Relaxed surfaces of SrBi2B4O10 (P-1)

Miller indices refer to the conventional cell with roughly a = 6.9 Å, b = 7.0 Å, c = 9.9 Å, alpha = 96.0°, beta = 108.9°, gamma = 101.6°. A slab's termination, or an adsorbate's site, needn't be the most stable one. Unless it was free, the lattice is the bulk crystal's, which may come from another functional.

A (010) slab (16 B, 8 Bi, 40 O and 4 Sr atoms), relaxed in r2SCAN:
68
Lattice="6.8129 0 0 3.2147 9.2817 0 0 0 28.5961" pbc="T T F"
O 7.11 5.05 7.797
Bi 5.773 3.57 8.423
O 2.595 5.325 8.593
B 8.065 5.515 8.665
O 1.26 0.484 9.017
B 1.61 1.811 9.218
O 2.972 2.104 9.286
B 5.401 8.727 9.283
O 6.749 9.067 9.345
B 3.944 1.113 9.447
O 7.546 2.8 9.452
O 4.938 7.528 9.569
O 5.207 1.398 9.696
O 7.685 6.199 9.835
Sr 9.281 8.147 9.999
O 5.166 4.401 10.232
Bi 2.794 4.498 10.75
Bi 6.012 6.289 11.202
O 3.417 6.321 11.669
Sr 6.182 2.438 11.912
O 0.202 0.066 12.014
O 7.547 4.629 12.173
O 7.806 7.858 12.202
B 1.493 0.289 12.286
O 1.973 1.609 12.294
O 3.811 3.125 12.529
O 5.57 8.551 12.546
B 3.317 1.883 12.632
O 4.142 0.84 12.982
B 6.945 8.707 13.028
Bi 2.695 7.295 13.399
B 7.747 4.586 13.532
O 7.023 3.558 14.161
O 8.567 5.444 14.208
O 5.499 6.364 14.388
O 7.043 8.25 14.435
B 6.319 7.222 15.064
Bi 4.557 4.512 15.197
O 6.708 1.686 15.614
B 7.12 3.101 15.568
B 0.721 0.643 15.965
O 1.682 3.257 16.05
O 3.442 8.683 16.067
O 2.065 0.918 16.302
B 2.545 2.238 16.31
O 6.26 3.95 16.395
O 6.518 7.179 16.423
O 3.836 2.46 16.582
Sr 4.669 0.088 16.685
O 3.835 5.487 16.927
Bi 8.053 5.519 17.394
Bi 4.459 7.31 17.846
O 8.899 7.407 18.364
Sr 4.785 3.661 18.597
O 6.381 5.609 18.761
O 5.643 1.128 18.9
O 2.315 4.28 19.027
B 6.907 1.413 19.149
O 6.519 9.008 19.144
O 1.066 0.422 19.311
O 7.317 2.741 19.251
B 1.852 3.081 19.313
B 2.428 0.715 19.378
O 2.778 2.042 19.579
B 6.001 6.293 19.931
O 4.658 6.483 20.003
Bi 8.292 8.238 20.173
O 6.955 6.758 20.799

A (11-1) slab (24 B, 12 Bi, 60 O and 6 Sr atoms), relaxed in r2SCAN:
102
Lattice="9.9548 0 0 4.1417 9.7855 0 0 0 29.9695" pbc="T T F"
O 1.668 1.478 7.681
B 0.645 1.39 8.481
O 9.689 0.24 8.572
Bi 7.009 0.823 9.314
O 10.411 8.662 9.271
Bi 9.024 4.373 9.411
Sr 2.992 2.341 9.472
O 10.378 2.31 9.521
O 7.702 6.048 9.883
B 13.764 9.608 9.875
O 10.882 6.495 10.048
O 7.151 9.563 10.165
B 10.343 7.744 10.282
O 7.756 3.008 10.442
O 4.761 4.105 10.513
O 2.482 4.714 10.47
B 6.184 8.708 10.546
O 4.832 8.953 10.517
O 8.522 0.111 10.658
O 5.516 1.319 10.791
B 3.748 4.881 10.961
B 11.243 5.462 10.995
B 7.161 6.35 11.059
O 10.117 4.547 11.21
O 6.517 7.586 11.317
O 9.765 8.051 11.509
O 2.496 1.804 11.898
Sr 9.919 2.078 11.94
Bi 8.477 9.76 11.906
Bi 6.277 3.434 11.982
O 3.979 5.78 12.006
O 7.133 5.529 12.172
O 11.585 6.022 12.317
B 2.897 6.304 12.713
B 2.758 2.581 12.95
O 4.028 2.857 13.359
O 8.506 3.427 13.579
Bi 9.346 5.521 13.639
O 1.685 3.132 13.663
Bi 11.529 8.931 13.731
Sr 5.657 6.928 13.768
O 3.145 7.077 13.779
O 5.965 0.882 14.093
O 9.171 1.353 14.366
O 5.477 4.388 14.429
B 4.384 3.463 14.648
B 8.545 2.569 14.662
B 1.915 4.008 14.723
O 4.993 9.415 14.726
O 10.263 7.595 14.762
O 7.275 8.777 14.785
O 3.178 4.135 15.244
O 10.85 4.773 15.185
O 7.863 5.955 15.207
B 6.255 9.542 15.247
B 9.599 0.302 15.322
B 5.439 1.196 15.307
O 12.648 9.161 15.54
O 4.812 2.411 15.604
O 8.019 2.883 15.876
Bi 6.596 4.619 16.239
O 5.026 6.473 16.19
Sr 12.469 6.622 16.202
O 2.344 0.632 16.306
Bi 8.78 8.028 16.331
O 5.478 0.338 16.391
O 9.956 0.908 16.61
B 1.271 1.184 17.019
B 5.273 7.246 17.256
O 6.541 7.528 17.652
O 10.993 8.02 17.798
Bi 7.707 0.33 17.988
Sr 4.065 1.686 18.029
O 4.191 7.769 17.963
O 1.533 1.96 18.071
Bi 9.648 3.79 18.063
O 8.361 5.499 18.46
O 11.609 5.964 18.652
O 8.008 9.003 18.76
B 10.964 7.199 18.91
B 6.882 8.088 18.974
B 4.423 8.668 19.008
O 8.468 2.445 19.178
O 5.461 3.654 19.312
B 11.942 4.842 19.423
O 6.228 0.756 19.527
O 3.338 4.596 19.452
O 5.689 8.836 19.499
O 13.365 9.444 19.457
B 7.782 5.806 19.688
O 10.974 3.987 19.804
O 7.244 7.055 19.921
B 4.362 3.942 20.094
O 10.424 7.502 20.086
O 3.606 1.454 20.449
Sr 1.037 1.423 20.498
Bi 9.101 9.177 20.558
Bi 6.975 2.941 20.655
O 7.714 4.888 20.698
O 4.295 3.524 21.398
B 3.384 2.374 21.489
O 2.361 2.287 22.288
